Relaxed structures: Pa-3 PtAs2(100) on C2/m Ga4GeO8(001)

2 cells of PtAs2(100) on 4 of Ga4GeO8(001), with [010] along [010]; the film is strained by +1.6% and +0.3% in the plane and −0.2% along its normal. The learned potential PET-MAD placed the film on the substrate, for up to three pairs of terminations. DFT then relaxed up to 6 Å on each side of the interface, with the rest of the substrate held and the rest of the film rigid, and the same atoms of each slab alone.

The interface (64 As, 48 Ga, 12 Ge, 96 O and 32 Pt atoms), relaxed in r2SCAN+rVV10:
252
Lattice="-6.0142 0 0 0 -12.1829 0 0 0 60.48" pbc="T T F"
O -4.508 -10.882 7.31
O -1.501 -10.882 7.31
O -6.012 -4.791 7.31
O -3.004 -4.791 7.31
O -4.51 -7.479 8.015
O -1.503 -7.479 8.015
O -6.013 -1.388 8.015
O -3.006 -1.388 8.015
Ga -6.013 -6.34 8.222
Ga -3.006 -6.34 8.222
Ga -4.51 -0.248 8.222
Ga -1.502 -0.248 8.222
Ga -4.51 -9.4 8.335
Ga -1.503 -9.4 8.335
Ga -6.014 -3.309 8.335
Ga -3.006 -3.309 8.335
O -3.007 -9.536 9.396
O 0 -9.536 9.396
O -4.51 -3.444 9.396
O -1.503 -3.444 9.396
O -4.511 -11.796 10.068
O -1.504 -11.796 10.068
O -3.008 -5.704 10.068
O -0.001 -5.704 10.068
Ge -3.007 -10.788 10.816
Ge 0 -10.788 10.816
Ge -4.511 -4.696 10.816
Ge -1.504 -4.696 10.816
O -4.511 -9.745 11.424
O -1.504 -9.745 11.424
O -3.007 -3.654 11.424
O 0 -3.654 11.424
O -3.007 -11.597 12.477
O 0 -11.597 12.477
O -4.511 -5.506 12.477
O -1.504 -5.506 12.477
Ga -4.511 -8.833 12.983
Ga -1.504 -8.833 12.983
Ga -3.007 -2.742 12.983
Ga 0 -2.742 12.983
O -3.007 -7.819 13.162
O 0 -7.819 13.162
O -4.511 -1.728 13.162
O -1.504 -1.728 13.162
Ga -4.511 -12.016 13.594
Ga -1.504 -12.016 13.594
Ga -3.007 -5.924 13.594
Ga 0 -5.924 13.594
O -4.511 -10.098 14.368
O -1.504 -10.098 14.368
O -3.007 -4.006 14.368
O 0 -4.006 14.368
O -4.511 -6.139 14.952
O -1.504 -6.139 14.952
O -3.007 -0.048 14.952
O 0 -0.048 14.952
Ga -3.007 -10.313 15.726
Ga 0 -10.313 15.726
Ga -4.511 -4.221 15.726
Ga -1.504 -4.221 15.726
O -3.007 -8.418 16.158
O 0 -8.418 16.158
O -4.511 -2.326 16.158
O -1.504 -2.326 16.158
Ga -4.511 -7.403 16.337
Ga -1.504 -7.403 16.337
Ga -3.007 -1.312 16.337
Ga 0 -1.312 16.337
O -4.511 -10.731 16.843
O -1.504 -10.731 16.843
O -3.007 -4.64 16.843
O 0 -4.64 16.843
O -4.511 -6.533 17.963
O -1.504 -6.533 17.963
O -3.007 -0.442 17.963
O 0 -0.442 17.963
Ge -4.511 -11.504 18.504
Ge -1.504 -11.504 18.504
Ge -3.007 -5.412 18.504
Ge 0 -5.412 18.504
O -3.007 -10.383 19.045
O 0 -10.383 19.045
O -4.511 -4.292 19.045
O -1.504 -4.292 19.045
O -3.007 -6.185 20.164
O 0 -6.185 20.164
O -4.511 -0.093 20.164
O -1.504 -0.093 20.164
Ga -3.007 -9.513 20.671
Ga 0 -9.513 20.671
Ga -4.511 -3.421 20.671
Ga -1.504 -3.421 20.671
O -4.511 -8.498 20.849
O -1.504 -8.498 20.849
O -3.007 -2.407 20.849
O 0 -2.407 20.849
Ga -4.511 -6.603 21.282
Ga -1.504 -6.603 21.282
Ga -3.007 -0.512 21.282
Ga 0 -0.512 21.282
O -3.007 -10.777 22.056
O 0 -10.777 22.056
O -4.511 -4.685 22.056
O -1.504 -4.685 22.056
O -3.007 -6.818 22.639
O 0 -6.818 22.639
O -4.511 -0.727 22.639
O -1.504 -0.727 22.639
Ga -4.511 -10.992 23.414
Ga -1.504 -10.992 23.414
Ga -3.007 -4.9 23.414
Ga 0 -4.9 23.414
O -4.511 -9.097 23.846
O -1.504 -9.097 23.846
O -3.007 -3.005 23.846
O 0 -3.005 23.846
Ga -3.007 -8.083 24.024
Ga 0 -8.083 24.024
Ga -4.511 -1.991 24.024
Ga -1.504 -1.991 24.024
O -6.007 -11.427 24.515
O -3.006 -11.418 24.526
O -4.518 -5.323 24.517
O -1.505 -5.34 24.505
O -0.009 -7.219 25.64
O -3.022 -7.223 25.661
O -4.5 -1.126 25.66
O -1.493 -1.124 25.655
Ge -6.002 -12.181 26.185
Ge -2.988 -12.174 26.195
Ge -4.549 -6.077 26.178
Ge -1.5 -6.088 26.176
O -4.509 -11.091 26.741
O -1.468 -11.051 26.681
O -3 -4.995 26.671
O -0.04 -4.966 26.709
O -1.468 -6.898 27.853
O -4.614 -6.792 27.867
O -2.945 -0.794 27.871
O -0.018 -0.747 27.894
Ga -1.477 -9.956 28.162
O -3.052 -9.081 28.208
Ga -2.97 -3.922 28.153
O -4.506 -2.999 28.21
Ga -4.54 -10.134 28.349
Ga -5.951 -4.093 28.364
O -5.988 -9.034 28.54
O -1.431 -3.037 28.469
Ga -3.068 -7.229 28.738
Ga -4.488 -1.055 28.876
Ga -1.457 -1.15 29.033
Ga -0.08 -7.089 29.168
O -2.76 -5.305 29.421
O -1.707 -11.235 29.481
O -4.657 -11.399 29.659
O -5.714 -5.231 29.784
As -3.797 -8.172 30.969
As -3.902 -2.091 31.019
As -2.196 -11.259 31.171
As -2.434 -5.251 31.168
Pt -1.497 -7.448 31.612
Pt -1.601 -1.341 31.621
Pt -4.472 -10.518 31.67
Pt -4.686 -4.432 31.71
As -0.943 -3.642 32.244
As -0.76 -9.727 32.291
As -5.261 -6.77 32.324
As -5.298 -0.646 32.322
As -3.896 -9.793 33.939
As -2.296 -6.768 33.949
As -3.954 -3.705 33.941
As -2.307 -0.663 33.965
Pt -1.587 -10.5 34.606
Pt -4.608 -7.463 34.629
Pt -1.637 -4.417 34.587
Pt -4.627 -1.364 34.628
As -5.306 -11.225 35.303
As -0.902 -8.177 35.319
As -5.34 -5.145 35.305
As -0.919 -2.092 35.311
As -2.289 -11.224 36.911
As -3.925 -8.177 36.914
As -2.289 -5.132 36.911
As -3.925 -2.086 36.914
Pt -4.611 -10.508 37.604
Pt -1.603 -7.461 37.607
Pt -4.611 -4.417 37.604
Pt -1.603 -1.369 37.607
As -0.918 -9.792 38.296
As -5.295 -6.745 38.298
As -0.918 -3.7 38.296
As -5.295 -0.654 38.298
As -3.923 -9.792 39.903
As -2.292 -6.743 39.905
As -3.923 -3.7 39.903
As -2.292 -0.651 39.905
Pt -1.6 -10.505 40.596
Pt -4.613 -7.463 40.596
Pt -1.6 -4.414 40.596
Pt -4.613 -1.371 40.596
As -5.293 -11.223 41.288
As -0.922 -8.176 41.288
As -5.293 -5.131 41.288
As -0.922 -2.084 41.288
As -2.289 -11.224 42.892
As -3.925 -8.177 42.896
As -2.289 -5.132 42.892
As -3.925 -2.086 42.896
Pt -4.611 -10.508 43.586
Pt -1.603 -7.461 43.589
Pt -4.611 -4.417 43.586
Pt -1.603 -1.369 43.589
As -0.918 -9.792 44.277
As -5.295 -6.745 44.28
As -0.918 -3.7 44.277
As -5.295 -0.654 44.28
As -3.923 -9.792 45.885
As -2.292 -6.743 45.887
As -3.923 -3.7 45.885
As -2.292 -0.651 45.887
Pt -1.6 -10.505 46.577
Pt -4.613 -7.463 46.578
Pt -1.6 -4.414 46.577
Pt -4.613 -1.371 46.578
As -5.293 -11.223 47.27
As -0.922 -8.176 47.27
As -5.293 -5.131 47.27
As -0.922 -2.084 47.27
As -2.312 -11.232 48.882
As -3.903 -8.184 48.884
As -2.312 -5.141 48.882
As -3.903 -2.092 48.884
Pt -4.599 -10.499 49.563
Pt -1.614 -7.454 49.565
Pt -4.599 -4.407 49.563
Pt -1.614 -1.363 49.565
As -0.895 -9.782 50.19
As -5.319 -6.733 50.194
As -0.895 -3.69 50.19
As -5.319 -0.641 50.194
As -3.903 -9.828 51.972
As -2.315 -6.784 51.971
As -3.903 -3.736 51.972
As -2.315 -0.693 51.971
Pt -1.543 -10.537 52.401
Pt -4.674 -7.491 52.404
Pt -1.543 -4.445 52.401
Pt -4.674 -1.399 52.404
As -5.386 -11.365 53.155
As -0.833 -8.323 53.153
As -5.386 -5.274 53.155
As -0.833 -2.231 53.153

The strained slab of Pa-3 PtAs2(100) alone (64 As and 32 Pt atoms), relaxed in r2SCAN+rVV10:
96
Lattice="-6.0142 0 0 0 -12.1829 0 0 0 35.84" pbc="T T F"
As -2.363 -11.535 6.837
As -3.822 -8.489 6.838
As -2.363 -5.444 6.837
As -3.822 -2.398 6.838
Pt -4.545 -10.689 7.641
Pt -1.639 -7.644 7.641
Pt -4.545 -4.598 7.641
Pt -1.639 -1.552 7.641
As -0.895 -9.985 8.059
As -5.29 -6.938 8.06
As -0.895 -3.893 8.059
As -5.29 -0.847 8.06
As -3.888 -9.788 9.78
As -2.297 -6.742 9.779
As -3.888 -3.696 9.78
As -2.297 -0.65 9.779
Pt -1.575 -10.528 10.436
Pt -4.609 -7.482 10.437
Pt -1.575 -4.436 10.436
Pt -4.609 -1.391 10.437
As -5.297 -11.244 11.124
As -0.888 -8.198 11.126
As -5.297 -5.153 11.124
As -0.888 -2.106 11.126
As -2.275 -11.238 12.74
As -3.911 -8.191 12.743
As -2.275 -5.147 12.74
As -3.911 -2.1 12.743
Pt -4.597 -10.523 13.434
Pt -1.589 -7.475 13.437
Pt -4.597 -4.431 13.434
Pt -1.589 -1.384 13.437
As -0.904 -9.806 14.125
As -5.281 -6.76 14.127
As -0.904 -3.714 14.125
As -5.281 -0.668 14.127
As -3.909 -9.806 15.733
As -2.278 -6.757 15.734
As -3.909 -3.715 15.733
As -2.278 -0.666 15.734
Pt -1.586 -10.519 16.425
Pt -4.599 -7.477 16.425
Pt -1.586 -4.428 16.425
Pt -4.599 -1.386 16.425
As -5.279 -11.237 17.118
As -0.908 -8.19 17.118
As -5.279 -5.146 17.118
As -0.908 -2.099 17.118
As -2.275 -11.238 18.722
As -3.911 -8.191 18.725
As -2.275 -5.147 18.722
As -3.911 -2.1 18.725
Pt -4.597 -10.523 19.415
Pt -1.589 -7.475 19.418
Pt -4.597 -4.431 19.415
Pt -1.589 -1.384 19.418
As -0.904 -9.806 20.107
As -5.281 -6.76 20.109
As -0.904 -3.714 20.107
As -5.281 -0.668 20.109
As -3.909 -9.806 21.714
As -2.278 -6.757 21.716
As -3.909 -3.715 21.714
As -2.278 -0.666 21.716
Pt -1.586 -10.519 22.407
Pt -4.599 -7.477 22.407
Pt -1.586 -4.428 22.407
Pt -4.599 -1.386 22.407
As -5.279 -11.237 23.099
As -0.908 -8.19 23.1
As -5.279 -5.146 23.099
As -0.908 -2.099 23.1
As -2.298 -11.247 24.712
As -3.889 -8.198 24.713
As -2.298 -5.155 24.712
As -3.889 -2.106 24.713
Pt -4.585 -10.513 25.393
Pt -1.6 -7.469 25.395
Pt -4.585 -4.421 25.393
Pt -1.6 -1.377 25.395
As -0.881 -9.796 26.02
As -5.305 -6.747 26.023
As -0.881 -3.704 26.02
As -5.305 -0.655 26.023
As -3.889 -9.842 27.801
As -2.301 -6.798 27.8
As -3.889 -3.751 27.801
As -2.301 -0.707 27.8
Pt -1.529 -10.551 28.23
Pt -4.66 -7.505 28.233
Pt -1.529 -4.46 28.23
Pt -4.66 -1.414 28.233
As -5.372 -11.379 28.984
As -0.819 -8.337 28.983
As -5.372 -5.288 28.984
As -0.819 -2.246 28.983
